Relaxed point defects in NiCu2Be3 (P-3m1)

Each is one defect in a periodic cell, named by the atoms that it adds and removes. Nearby atoms may have rearranged, and its site needn't be the most stable one. Unless it was free, the lattice is the bulk crystal's, which may come from another functional.

One interstitial H atom (Be27Cu18HNi9), relaxed in r2SCAN with the lattice free:
55
Lattice="5.6168 3.2375 -4.6054 -0.0046 6.483 4.6054 11.2419 6.4703 4.6121" pbc="T T T"
H 4.86 3.676 -3.331
Cu 3.748 4.318 -1.506
Cu 5.626 7.557 -1.52
Cu 9.372 7.551 -1.528
Be 7.504 8.63 -0.755
Be 5.643 5.386 -0.741
Be 11.247 8.61 -0.748
Ni 1.881 3.222 -0.007
Ni 3.764 6.482 -0.007
Ni 7.513 6.468 -0.009
Be 3.747 4.318 0.742
Be 5.651 7.52 0.741
Be 9.386 7.543 0.725
Cu 0.015 2.158 1.513
Cu 1.885 5.393 1.516
Cu 5.628 5.381 1.521
Cu 3.752 8.63 1.513
Cu 7.522 8.619 1.509
Cu 11.254 8.621 1.513
Be 1.883 3.237 2.293
Be 3.751 6.473 2.293
Be 7.507 6.454 2.29
Be 9.389 9.714 2.29
Be 13.118 9.707 2.295
Be 11.236 12.955 2.319
Be 5.732 9.652 2.431
Cu 5.632 7.521 3.087
Cu 9.381 7.546 3.051
Cu 1.877 7.555 3.085
Cu 7.528 10.805 3.087
Cu 11.256 10.796 3.081
Cu 13.116 14.017 3.081
Be 11.247 8.648 3.837
Be 14.972 15.099 3.837
Be 3.766 8.625 3.865
Be 7.503 8.63 3.86
Be 9.388 11.881 3.858
Be 13.127 11.863 3.877
Ni 0.018 6.471 4.587
Ni 3.764 6.465 4.597
Ni 7.491 6.457 4.595
Ni 5.63 9.712 4.632
Ni 9.379 9.727 4.595
Ni 11.252 12.946 4.607
Be 1.922 7.552 5.346
Be 9.254 7.619 5.266
Be 11.26 10.784 5.349
Be 13.128 14.02 5.349
Be 5.622 7.541 5.351
Be 7.506 10.804 5.351
Cu 3.763 8.641 6.127
Cu 7.481 8.643 6.139
Cu 9.382 11.869 6.119
Be 9.374 9.712 6.901
Be 11.259 12.942 6.904
